Relaxed structures: I41/amd Sn(110) on Cmcm TaB(010)

4 cells of Sn(110) on 5 of TaB(010), with [001] along [001]; the film is strained by −0.9% and −1.1% in the plane and +0.9% along its normal. The learned potential PET-MAD placed the film on the substrate, for up to three pairs of terminations. DFT then relaxed up to 6 Å on each side of the interface, with the rest of the substrate held and the rest of the film rigid, and the same atoms of each slab alone.

The interface (B30Sn24Ta30), relaxed in r2SCAN+rVV10:
84
Lattice="3.1503 0 0 0 16.3643 0 0 0 38.4" pbc="T T F"
Ta 0.785 -0.001 7.204
Ta 0.785 3.272 7.204
Ta 0.785 6.545 7.204
Ta 0.785 9.818 7.204
Ta 0.785 13.091 7.204
B 2.361 1.633 7.961
B 2.361 4.906 7.961
B 2.361 8.179 7.961
B 2.361 11.451 7.961
B 2.361 14.724 7.961
B 0.786 1.635 8.938
B 0.786 4.908 8.938
B 0.786 8.181 8.938
B 0.786 11.453 8.938
B 0.786 14.726 8.938
Ta 2.364 3.271 9.698
Ta 2.364 6.544 9.698
Ta 2.364 9.816 9.698
Ta 2.364 13.089 9.698
Ta 2.364 16.362 9.698
Ta 0.788 1.637 11.504
Ta 0.788 4.91 11.504
Ta 0.788 8.183 11.504
Ta 0.788 11.456 11.504
Ta 0.788 14.729 11.504
B 2.363 0 12.232
B 2.363 3.273 12.232
B 2.363 6.546 12.232
B 2.363 9.819 12.232
B 2.363 13.091 12.232
B 0.788 0 13.277
B 0.788 3.273 13.277
B 0.788 6.546 13.277
B 0.788 9.819 13.277
B 0.788 13.091 13.277
Ta 2.362 1.636 14.008
Ta 2.363 4.912 14.006
Ta 2.364 8.182 14.006
Ta 2.364 11.453 14.007
Ta 2.363 14.729 14.009
Ta 0.786 0 15.841
Ta 0.787 3.275 15.838
Ta 0.79 6.553 15.836
Ta 0.79 9.813 15.837
Ta 0.788 13.091 15.842
B 2.361 1.64 16.606
B 2.364 4.922 16.598
B 2.367 8.182 16.574
B 2.365 11.445 16.602
B 2.361 14.726 16.612
B 0.79 4.911 17.541
B 0.791 11.454 17.544
B 0.784 1.64 17.563
B 0.794 8.181 17.598
B 0.785 14.727 17.57
Ta 2.355 0.003 18.391
Ta 2.359 3.288 18.386
Ta 2.372 6.56 18.367
Ta 2.369 9.803 18.366
Ta 2.364 13.079 18.392
Sn 0.803 5.17 20.339
Sn 0.776 11.201 20.326
Sn 0.761 1.73 20.395
Sn 0.789 14.65 20.438
Sn 2.684 8.249 22.118
Sn 0.531 0.124 22.91
Sn 0.863 4.08 23.009
Sn 0.884 12.242 22.993
Sn 2.34 10.143 24.639
Sn 3.099 6.351 24.678
Sn 2.04 2.03 24.884
Sn 0.501 14.361 24.948
Sn 1.143 0.058 26.889
Sn 2.718 4.149 26.889
Sn 1.143 8.24 26.889
Sn 2.718 12.331 26.889
Sn 0.355 2.104 29.037
Sn 1.93 6.195 29.037
Sn 0.355 10.286 29.037
Sn 1.93 14.377 29.037
Sn 2.725 0.056 31.048
Sn 1.149 4.147 31.048
Sn 2.725 8.238 31.048
Sn 1.149 12.329 31.048

The strained slab of I41/amd Sn(110) alone (Sn24), relaxed in r2SCAN+rVV10:
24
Lattice="3.1503 0 0 0 16.3643 0 0 0 24" pbc="T T F"
Sn 0.868 1.853 6.807
Sn 2.445 5.945 6.805
Sn 0.871 10.036 6.808
Sn 2.439 14.127 6.808
Sn 0.945 4.062 8.795
Sn 2.527 8.152 8.796
Sn 0.935 12.244 8.797
Sn 2.518 16.335 8.797
Sn 2.277 2.083 10.934
Sn 0.708 6.174 10.935
Sn 2.292 10.264 10.935
Sn 0.711 14.355 10.936
Sn 1.024 0.164 13.01
Sn 2.599 4.255 13.01
Sn 1.024 8.346 13.01
Sn 2.599 12.437 13.01
Sn 0.236 2.21 15.158
Sn 1.811 6.301 15.158
Sn 0.236 10.392 15.158
Sn 1.811 14.483 15.158
Sn 2.606 0.161 17.169
Sn 1.03 4.253 17.169
Sn 2.606 8.344 17.169
Sn 1.03 12.435 17.169

The interface (B30Sn24Ta30), relaxed in r2SCAN+rVV10:
84
Lattice="3.1503 0 0 0 16.3643 0 0 0 38.4" pbc="T T F"
B 0.791 -0.001 7.296
B 0.791 3.272 7.296
B 0.791 6.545 7.296
B 0.791 9.818 7.296
B 0.791 13.091 7.296
Ta 2.366 1.635 7.672
Ta 2.366 4.908 7.672
Ta 2.366 8.181 7.672
Ta 2.366 11.454 7.672
Ta 2.366 14.727 7.672
Ta 0.788 -0.001 9.576
Ta 0.788 3.272 9.576
Ta 0.788 6.545 9.576
Ta 0.788 9.817 9.576
Ta 0.788 13.09 9.576
B 2.363 1.635 10.254
B 2.363 4.908 10.254
B 2.363 8.181 10.254
B 2.363 11.454 10.254
B 2.363 14.727 10.254
B 0.787 1.636 11.336
B 0.787 4.909 11.336
B 0.787 8.182 11.336
B 0.787 11.455 11.336
B 0.787 14.727 11.336
Ta 2.363 0 12.056
Ta 2.363 3.273 12.056
Ta 2.363 6.546 12.056
Ta 2.363 9.819 12.056
Ta 2.363 13.091 12.056
Ta 0.787 1.635 13.855
Ta 0.787 4.914 13.859
Ta 0.788 8.178 13.859
Ta 0.788 11.457 13.855
Ta 0.787 14.728 13.865
B 2.362 3.278 14.575
B 2.362 6.546 14.586
B 2.363 9.814 14.574
B 2.362 13.1 14.587
B 2.362 16.357 14.587
B 0.786 3.282 15.68
B 0.787 6.546 15.689
B 0.789 9.81 15.68
B 0.788 13.094 15.69
B 0.786 16.362 15.691
Ta 2.36 1.65 16.344
Ta 2.364 11.442 16.343
Ta 2.361 4.914 16.369
Ta 2.364 8.178 16.369
Ta 2.362 14.728 16.411
Ta 0.782 0.042 18.221
Ta 0.778 3.284 18.239
Ta 0.795 9.808 18.238
Ta 0.791 13.05 18.221
Ta 0.788 6.546 18.272
B 2.358 1.607 18.648
B 2.366 11.486 18.647
B 2.371 8.191 18.75
B 2.354 4.9 18.75
B 2.361 14.728 18.813
Sn 2.322 2.751 20.685
Sn 2.366 6.543 20.713
Sn 2.387 10.343 20.683
Sn 0.781 14.725 20.689
Sn 1.573 0.504 22.693
Sn 3.131 12.577 22.693
Sn 2.638 4.513 23.023
Sn 2.114 8.576 23.023
Sn 2.317 14.71 24.797
Sn 0.824 2.429 24.898
Sn 0.641 10.623 24.895
Sn 2.268 6.538 25.059
Sn 3.139 0.378 26.989
Sn 1.564 4.469 26.989
Sn 3.139 8.56 26.989
Sn 1.564 12.651 26.989
Sn 2.351 2.423 29.137
Sn 0.776 6.514 29.137
Sn 2.351 10.605 29.137
Sn 0.776 14.697 29.137
Sn 1.571 0.375 31.148
Sn 3.146 4.466 31.148
Sn 1.571 8.557 31.148
Sn 3.146 12.649 31.148
